Relaxed crystal structures

LaBiO2S (I4mm), relaxed in r2SCAN+rVV10:
{"group": "I4mm", "cell": {"a": 3.889, "c": 12.2}, "sites": [["La", "2a", 0, 0, 0.362], ["Bi", "2a", 0, 0, 0.6517], ["O", "4b", 0, 0.5, 0.2429], ["S", "2a", 0, 0, 0.9811]]}

La3BiO4S2 (P3m1), relaxed in r2SCAN+rVV10:
{"group": "P3m1", "cell": {"a": 4.026, "c": 13.786}, "sites": [["S", "1a", 0, 0, 0], ["La", "1b", "1/3", "2/3", 0.1403], ["O", "1c", "2/3", "1/3", 0.1874], ["O", "1b", "1/3", "2/3", 0.3165], ["La", "1c", "2/3", "1/3", 0.3625], ["S", "1a", 0, 0, 0.5048], ["La", "1b", "1/3", "2/3", 0.6457], ["O", "1c", "2/3", "1/3", 0.6934], ["O", "1b", "1/3", "2/3", 0.8186], ["Bi", "1c", "2/3", "1/3", 0.8634]]}

La2OS2 (R-3m), relaxed in r2SCAN+rVV10:
{"group": "R-3m", "cell": {"a": 4.179, "c": 48.516}, "sites": [["La", "6c", 0, 0, 0.6971], ["La", "6c", 0, 0, 0.4419], ["O", "6c", 0, 0, 0.3512], ["S", "6c", 0, 0, 0.0695], ["S", "6c", 0, 0, 0.8017]]}

LaBiOS2 (R-3m), relaxed in r2SCAN+rVV10:
{"group": "R-3m", "cell": {"a": 4.035, "c": 48.932}, "sites": [["La", "6c", 0, 0, 0.6979], ["Bi", "6c", 0, 0, 0.4427], ["O", "6c", 0, 0, 0.3515], ["S", "6c", 0, 0, 0.0709], ["S", "6c", 0, 0, 0.8049]]}

LaBi3O4S2 (Pm), relaxed in r2SCAN:
{"group": "Pm", "cell": {"a": 3.932, "b": 3.881, "c": 12.171, "beta": 89.23}, "sites": [["S", "1b", 0.51, 0.5, 0], ["La", "1a", -0.0064, 0, 0.1231], ["O", "1a", 0.4909, 0, 0.2389], ["O", "1b", -0.0067, 0.5, 0.2408], ["Bi", "1b", 0.4727, 0.5, 0.3333], ["S", "1a", 0.0614, 0, 0.5003], ["Bi", "1b", 0.6785, 0.5, 0.6212], ["O", "1a", 0.6251, 0, 0.7373], ["O", "1b", 0.1169, 0.5, 0.7345], ["Bi", "1a", 0.1465, 0, 0.8291]]}

La3BiO2S4 (P21/m), relaxed in r2SCAN+rVV10:
{"group": "P2_1/m", "cell": {"a": 7.132, "b": 4.099, "c": 16.424, "beta": 98.13}, "sites": [["La", "2e", 0.4459, 0.75, 0.0919], ["La", "2e", 0.9478, 0.25, 0.0927], ["La", "2e", 0.687, 0.25, 0.3246], ["Bi", "2e", 0.1948, 0.75, 0.3281], ["O", "2e", 0.098, 0.75, 0.0544], ["O", "2e", 0.6042, 0.25, 0.0537], ["S", "2e", 0.8095, 0.75, 0.2113], ["S", "2e", 0.3262, 0.25, 0.2091], ["S", "2e", 0.5338, 0.75, 0.4095], ["S", "2e", 0.0633, 0.25, 0.4105]]}

La14Bi4O12S15 (C2/m), relaxed in r2SCAN+rVV10:
{"group": "C2/m", "cell": {"a": 7.043, "b": 12.2, "c": 23.435, "beta": 95.75}, "sites": [["La", "4i", 0.361, 0, 0.0831], ["La", "8j", 0.361, 0.3333, 0.0831], ["La", "4i", 0.7383, 0, 0.2131], ["La", "8j", 0.7373, 0.333, 0.2131], ["La", "4i", 0.4585, 0, 0.3756], ["Bi", "8j", 0.4592, 0.3333, 0.3776], ["O", "4i", 0.7041, 0, 0.1102], ["O", "8j", 0.703, 0.333, 0.1102], ["O", "4i", 0.3951, 0, 0.1854], ["O", "8j", 0.3954, 0.3333, 0.1863], ["S", "2a", 0, 0, 0], ["S", "4g", 0, 0.3333, 0], ["S", "4i", 0.1075, 0, 0.2959], ["S", "8j", 0.5941, 0.1622, 0.2959], ["S", "4i", 0.8299, 0, 0.4366], ["S", "8j", 0.3033, 0.1755, 0.4366]]}

La7Bi3O6S9 (Cm), relaxed in rev-vdW-DF2:
{"group": "Cm", "cell": {"a": 7.059, "b": 12.191, "c": 13.875, "beta": 80.08}, "sites": [["La", "2a", 0.6298, 0, 0.1108], ["La", "4b", 0.6292, 0.3329, 0.1109], ["La", "2a", 0.3697, 0, 0.8889], ["La", "4b", 0.3721, 0.3328, 0.8886], ["La", "2a", 0.2039, 0, 0.3889], ["Bi", "4b", 0.2036, 0.3332, 0.391], ["Bi", "2a", 0.781, 0, 0.6607], ["O", "2a", 0.3094, 0, 0.0695], ["O", "4b", 0.3103, 0.3331, 0.0706], ["O", "2a", 0.6874, 0, 0.9411], ["O", "4b", 0.687, 0.3329, 0.9396], ["S", "2a", 0.9192, 0, 0.2595], ["S", "4b", 0.4094, 0.1632, 0.2581], ["S", "2a", 0.5139, 0, 0.4972], ["S", "4b", 0.9899, 0.1732, 0.4974], ["S", "2a", 0.0725, 0, 0.7549], ["S", "4b", 0.5888, 0.1609, 0.7551]]}

La5BiS9 (Cmc21), relaxed in r2SCAN+rVV10:
{"group": "Cmc2_1", "cell": {"a": 4.177, "b": 49.11, "c": 7.459}, "sites": [["La", "4a", 0, 0.5153, 0.857], ["La", "4a", 0, 0.0665, 0.2695], ["La", "4a", 0, 0.5958, 0.7407], ["La", "4a", 0, 0.1467, 0.1539], ["La", "4a", 0, 0.1779, 0.6505], ["Bi", "4a", 0, 0.7246, 0.2165], ["S", "4a", 0, 0.0097, 0.1496], ["S", "4a", 0, 0.5454, 0.4938], ["S", "4a", 0, 0.0596, 0.8745], ["S", "4a", 0, 0.6029, 0.1356], ["S", "4a", 0, 0.1165, 0.516], ["S", "4a", 0, 0.6529, 0.8597], ["S", "4a", 0, 0.6725, 0.3721], ["S", "4a", 0, 0.2038, 0.0121], ["S", "4a", 0, 0.2304, 0.4897]]}

La3BiS6 (P21/m), relaxed in r2SCAN:
{"group": "P2_1/m", "cell": {"a": 7.555, "b": 4.243, "c": 16.158, "beta": 84.03}, "sites": [["La", "2e", 0.7241, 0.75, 0.0443], ["La", "2e", 0.103, 0.25, 0.2003], ["La", "2e", 0.5905, 0.25, 0.2964], ["Bi", "2e", 0.1613, 0.75, 0.4289], ["S", "2e", 0.1152, 0.75, 0.0661], ["S", "2e", 0.4889, 0.25, 0.1076], ["S", "2e", 0.806, 0.75, 0.2174], ["S", "2e", 0.3127, 0.75, 0.2744], ["S", "2e", 0.9274, 0.25, 0.3725], ["S", "2e", 0.3766, 0.25, 0.4521]]}
